Relaxed structures from a DFT study of the etch step PF3(g) → F (on 2 Mg) + PF2 (on 2 Mg and 1 O) (PF3 breaking its P-F bond) on bare MgO(100)

They can include metastable forms, forms that only their symmetry keeps from distorting, and reference structures, such as a clean host or a free molecule. Many lattices were held, and may come from another functional. Learned potentials proposed many of the starting structures, and made any amorphous part.

A slab (3 F, 48 Mg, 48 O and 1 P atoms), relaxed in r2SCAN+rVV10 with the first 32 atoms held:
100
Lattice="11.8655 0 0 0 11.8655 0 0 0 20" pbc="T T F"
O 1.464 1.476 6
O 4.431 1.476 6
O 7.397 1.476 6
O 10.364 1.476 6
Mg 2.948 2.96 6.04
Mg 5.915 2.96 6.04
Mg 8.881 2.96 6.04
Mg 11.847 2.96 6.04
O 1.464 4.442 6
O 4.431 4.442 6
O 7.397 4.442 6
O 10.364 4.442 6
Mg 2.948 5.926 6.04
Mg 5.915 5.926 6.04
Mg 8.881 5.926 6.04
Mg 11.847 5.926 6.04
O 1.464 7.408 6
O 4.431 7.408 6
O 7.397 7.408 6
O 10.364 7.408 6
Mg 2.948 8.892 6.04
Mg 5.915 8.892 6.04
Mg 8.881 8.892 6.04
Mg 11.847 8.892 6.04
O 1.464 10.375 6
O 4.431 10.375 6
O 7.397 10.375 6
O 10.364 10.375 6
Mg 2.948 11.859 6.04
Mg 5.915 11.859 6.04
Mg 8.881 11.859 6.04
Mg 11.847 11.859 6.04
Mg 1.461 1.48 8.034
O 2.927 0.014 8.142
Mg 4.432 1.481 8.135
Mg 7.4 1.477 8.108
Mg 10.37 1.476 8.14
O 5.911 2.959 8.11
O 8.881 2.965 8.106
Mg 1.464 4.436 8.141
Mg 4.434 4.448 8.119
Mg 7.397 4.445 8.112
Mg 10.358 4.45 8.116
O 2.95 5.924 8.109
O 5.918 5.929 8.106
O 8.878 5.929 8.108
O 11.842 5.926 8.106
Mg 1.465 7.408 8.108
Mg 4.434 7.405 8.112
Mg 7.398 7.41 8.109
Mg 10.36 7.409 8.113
O 2.954 8.894 8.107
O 5.917 8.889 8.108
O 8.878 8.889 8.106
O 11.847 8.895 8.109
Mg 1.459 10.375 8.135
Mg 4.445 10.363 8.106
Mg 7.401 10.371 8.113
Mg 10.361 10.374 8.12
O 5.913 11.854 8.107
O 8.882 11.856 8.108
O 0.009 0.015 8.162
O 0.004 2.937 8.158
O 2.926 2.933 8.163
O 4.443 1.455 10.21
O 7.398 1.476 10.217
O 10.355 1.495 10.192
Mg 5.931 2.959 10.189
Mg 8.863 2.961 10.184
O 7.397 4.443 10.221
O 1.447 4.453 10.194
O 4.465 4.474 10.207
O 10.332 4.474 10.223
Mg 2.946 5.937 10.188
Mg 5.919 5.931 10.186
Mg 8.875 5.933 10.188
Mg 11.845 5.944 10.183
O 1.465 7.409 10.218
O 4.432 7.41 10.222
O 7.397 7.409 10.224
O 10.364 7.41 10.221
Mg 2.95 8.871 10.184
Mg 5.923 8.886 10.187
Mg 8.876 8.888 10.186
Mg 11.849 8.877 10.19
O 10.334 10.342 10.207
O 1.487 10.365 10.209
O 4.456 10.35 10.218
O 7.398 10.376 10.221
Mg 3.041 11.766 10.194
Mg 5.936 11.856 10.184
Mg 8.872 11.862 10.188
Mg 3.048 3.062 10.32
Mg 11.745 3.063 10.292
Mg 11.746 11.759 10.324
O 1.531 1.413 10.654
F 0.11 0.253 12.252
P 1.489 1.456 12.29
F 2.685 2.829 12.254
F 0.324 2.619 12.392

A slab (3 F, 48 Mg, 48 O and 1 P atoms), relaxed in r2SCAN+rVV10 with the first 32 atoms held:
100
Lattice="11.8655 0 0 0 11.8655 0 0 0 20" pbc="T T F"
O 1.464 1.476 6
O 4.431 1.476 6
O 7.397 1.476 6
O 10.364 1.476 6
Mg 2.948 2.96 6.04
Mg 5.915 2.96 6.04
Mg 8.881 2.96 6.04
Mg 11.847 2.96 6.04
O 1.464 4.442 6
O 4.431 4.442 6
O 7.397 4.442 6
O 10.364 4.442 6
Mg 2.948 5.926 6.04
Mg 5.915 5.926 6.04
Mg 8.881 5.926 6.04
Mg 11.847 5.926 6.04
O 1.464 7.408 6
O 4.431 7.408 6
O 7.397 7.408 6
O 10.364 7.408 6
Mg 2.948 8.892 6.04
Mg 5.915 8.892 6.04
Mg 8.881 8.892 6.04
Mg 11.847 8.892 6.04
O 1.464 10.375 6
O 4.431 10.375 6
O 7.397 10.375 6
O 10.364 10.375 6
Mg 2.948 11.859 6.04
Mg 5.915 11.859 6.04
Mg 8.881 11.859 6.04
Mg 11.847 11.859 6.04
Mg 1.448 1.457 8.002
O 0.012 0.02 8.144
O 2.939 0.035 8.13
O 8.869 0.01 8.098
Mg 4.432 1.476 8.126
Mg 7.403 1.475 8.105
O 5.906 2.961 8.117
O 8.89 2.959 8.126
Mg 1.46 4.442 8.145
Mg 7.403 4.449 8.119
Mg 4.441 4.46 8.114
Mg 10.353 4.458 8.119
O 2.945 5.917 8.123
O 5.917 5.925 8.108
O 8.882 5.926 8.116
O 11.847 5.917 8.128
Mg 1.442 7.437 8.134
Mg 4.431 7.41 8.11
Mg 7.403 7.411 8.103
Mg 10.381 7.44 8.139
O 2.964 8.884 8.099
O 5.915 8.888 8.103
O 8.863 8.876 8.091
O 11.849 8.891 8.1
Mg 1.437 10.363 8.13
Mg 4.444 10.358 8.098
Mg 7.405 10.369 8.108
Mg 10.376 10.361 8.111
O 5.906 11.863 8.11
Mg 10.383 1.445 8.165
O 0.007 2.93 8.179
O 2.92 2.93 8.172
O 1.568 10.391 10.119
O 10.239 10.351 10.093
O 4.4 1.472 10.236
O 7.391 1.477 10.224
Mg 5.942 2.965 10.188
Mg 8.859 2.957 10.198
O 1.465 4.402 10.234
O 7.397 4.443 10.231
O 4.468 4.475 10.227
O 10.331 4.472 10.236
Mg 5.926 5.943 10.187
Mg 8.877 5.944 10.198
Mg 2.95 5.958 10.197
Mg 11.839 5.969 10.201
O 4.435 7.411 10.221
O 7.392 7.408 10.221
Mg 2.947 8.88 10.175
Mg 5.923 8.888 10.182
Mg 8.869 8.893 10.173
O 4.473 10.355 10.215
O 7.375 10.375 10.214
Mg 3.049 11.737 10.17
Mg 5.937 11.846 10.182
Mg 8.863 11.839 10.17
O 10.393 1.464 10.279
Mg 3.071 3.08 10.256
Mg 11.719 3.062 10.27
O 1.468 7.406 10.264
O 10.36 7.414 10.263
Mg 11.835 8.954 10.503
Mg 11.737 11.581 10.509
O 1.501 1.358 10.898
F 11.817 10.333 12.072
P 1.527 1.65 12.443
F 2.7 2.792 12.433
F 0.308 2.731 12.478

A slab (3 F, 48 Mg, 48 O and 1 P atoms), relaxed in r2SCAN+rVV10 with the first 32 atoms held:
100
Lattice="11.8655 0 0 0 11.8655 0 0 0 20" pbc="T T F"
O 1.464 1.476 6
O 4.431 1.476 6
O 7.397 1.476 6
O 10.364 1.476 6
Mg 2.948 2.96 6.04
Mg 5.915 2.96 6.04
Mg 8.881 2.96 6.04
Mg 11.847 2.96 6.04
O 1.464 4.442 6
O 4.431 4.442 6
O 7.397 4.442 6
O 10.364 4.442 6
Mg 2.948 5.926 6.04
Mg 5.915 5.926 6.04
Mg 8.881 5.926 6.04
Mg 11.847 5.926 6.04
O 1.464 7.408 6
O 4.431 7.408 6
O 7.397 7.408 6
O 10.364 7.408 6
Mg 2.948 8.892 6.04
Mg 5.915 8.892 6.04
Mg 8.881 8.892 6.04
Mg 11.847 8.892 6.04
O 1.464 10.375 6
O 4.431 10.375 6
O 7.397 10.375 6
O 10.364 10.375 6
Mg 2.948 11.859 6.04
Mg 5.915 11.859 6.04
Mg 8.881 11.859 6.04
Mg 11.847 11.859 6.04
Mg 1.459 1.478 8.115
Mg 4.433 1.475 8.116
Mg 7.398 1.477 8.115
Mg 10.365 1.474 8.122
O 2.945 2.956 8.12
O 5.914 2.96 8.114
O 8.881 2.96 8.114
O 11.849 2.96 8.121
Mg 1.466 4.444 8.117
Mg 4.434 4.446 8.114
Mg 7.397 4.443 8.115
Mg 10.36 4.448 8.112
O 2.949 5.925 8.114
O 5.915 5.926 8.114
O 8.879 5.927 8.112
O 11.848 5.926 8.114
Mg 1.466 7.41 8.114
Mg 4.432 7.408 8.115
Mg 7.397 7.41 8.115
Mg 10.363 7.409 8.115
O 2.951 8.891 8.112
O 5.915 8.892 8.114
O 8.88 8.891 8.113
O 11.847 8.891 8.113
Mg 1.465 10.374 8.118
Mg 4.434 10.374 8.115
Mg 7.398 10.374 8.116
Mg 10.363 10.375 8.116
O 2.944 11.864 8.12
O 5.915 11.858 8.113
O 8.881 11.858 8.114
O 11.851 11.861 8.124
O 4.432 1.476 10.223
O 7.397 1.476 10.229
O 10.361 1.478 10.228
Mg 2.973 2.974 10.188
Mg 5.92 2.959 10.189
Mg 8.875 2.961 10.188
Mg 11.82 3 10.193
O 1.471 4.446 10.228
O 4.436 4.445 10.229
O 7.397 4.443 10.229
O 10.356 4.453 10.223
Mg 2.95 5.93 10.188
Mg 5.916 5.927 10.19
Mg 8.88 5.929 10.188
Mg 11.846 5.934 10.188
O 1.465 7.408 10.228
O 4.432 7.409 10.23
O 7.398 7.409 10.23
O 10.365 7.41 10.229
Mg 2.948 8.89 10.188
Mg 5.917 8.892 10.19
Mg 8.88 8.891 10.189
Mg 11.85 8.888 10.188
O 1.474 10.369 10.217
O 4.435 10.373 10.229
O 7.398 10.376 10.23
O 10.36 10.367 10.226
Mg 2.967 11.843 10.191
Mg 11.833 11.822 10.217
Mg 5.917 11.859 10.189
Mg 8.879 11.858 10.189
O 1.467 1.48 10.277
F 0.351 0.336 12.436
P 0.716 1.893 12.569
F 2.265 1.752 12.848
F 0.313 1.96 14.104
